Relaxed surfaces of GaBe4AsTe4 (Imm2)

Miller indices refer to the conventional cell with roughly a = 4.0 Å, b = 19.9 Å, c = 5.6 Å. A slab's termination, or an adsorbate's site, needn't be the most stable one. Unless it was free, the lattice is the bulk crystal's, which may come from another functional.

A (010) slab (2 As, 8 Be, 2 Ga and 8 Te atoms), relaxed in r2SCAN+rVV10 with the first 8 atoms held:
20
Lattice="3.9897 0 0 0 5.6416 0 0 0 32.2814" pbc="T T F"
Ga 0 0.253 13.138
As 1.995 1.623 13.138
Be 1.995 2.785 15.038
Te 0 4.208 15.191
Te 1.995 1.414 17.091
Be 0 0.008 17.16
Be 1.995 2.829 19.077
Te 0 4.234 19.146
Te 0 4.319 6.988
Be 1.995 3.206 7.638
Be 0 5.634 9.056
Te 1.995 1.401 9.184
Te 0 4.216 11.074
Be 1.995 2.788 11.245
Te 1.995 1.399 21.066
Be 0 5.606 21.179
As 0 4.422 23.078
Ga 1.995 3.06 23.179
Be 0 0.354 24.574
Te 1.995 1.468 25.314

A (010) slab (2 As, 8 Be, 2 Ga and 8 Te atoms), relaxed in r2SCAN+rVV10:
20
Lattice="3.9897 0 0 0 5.6416 0 0 0 32.2642" pbc="T T F"
Te 1.995 1.478 7.045
Be 0 0.342 7.611
Te 0 4.149 9.11
Be 1.995 2.716 9.197
As 1.995 1.583 11.135
Ga 0 0.208 11.174
Be 1.995 2.737 13.041
Te 0 4.159 13.214
Te 1.995 1.366 15.099
Be 0 5.603 15.18
Be 1.995 2.782 17.084
Te 0 4.186 17.165
Te 1.995 1.338 19.05
Be 0 5.558 19.223
Ga 1.995 3.029 21.09
As 0 4.404 21.13
Be 0 5.536 23.067
Te 1.995 1.328 23.154
Be 1.995 3.163 24.653
Te 0 4.299 25.219

A (010) slab (3 As, 12 Be, 3 Ga and 12 Te atoms), relaxed in r2SCAN+rVV10 with the first 12 atoms held:
30
Lattice="3.9897 0 0 0 5.6416 0 0 0 42.2422" pbc="T T F"
Te 0 4.208 15.191
Te 1.995 1.414 17.091
Be 0 0.008 17.16
Be 1.995 2.829 19.077
Te 0 4.234 19.146
Te 1.995 1.387 21.046
Be 0 5.605 21.198
Ga 1.995 3.074 23.099
As 0 4.444 23.099
Be 0 5.605 24.999
Te 1.995 1.387 25.151
Te 0 4.234 27.052
Te 0 4.314 6.989
Be 1.995 3.202 7.64
Be 0 5.63 9.056
Te 1.995 1.397 9.186
Te 0 4.214 11.074
Be 1.995 2.785 11.248
Ga 0 0.252 13.134
As 1.995 1.622 13.143
Be 1.995 2.786 15.041
Be 1.995 2.831 27.115
Be 0 0.006 29.045
Te 1.995 1.412 29.094
Te 0 4.215 31.025
Be 1.995 2.778 31.132
As 1.995 1.596 33.033
Ga 0 0.233 33.136
Be 1.995 3.168 34.529
Te 0 4.282 35.27
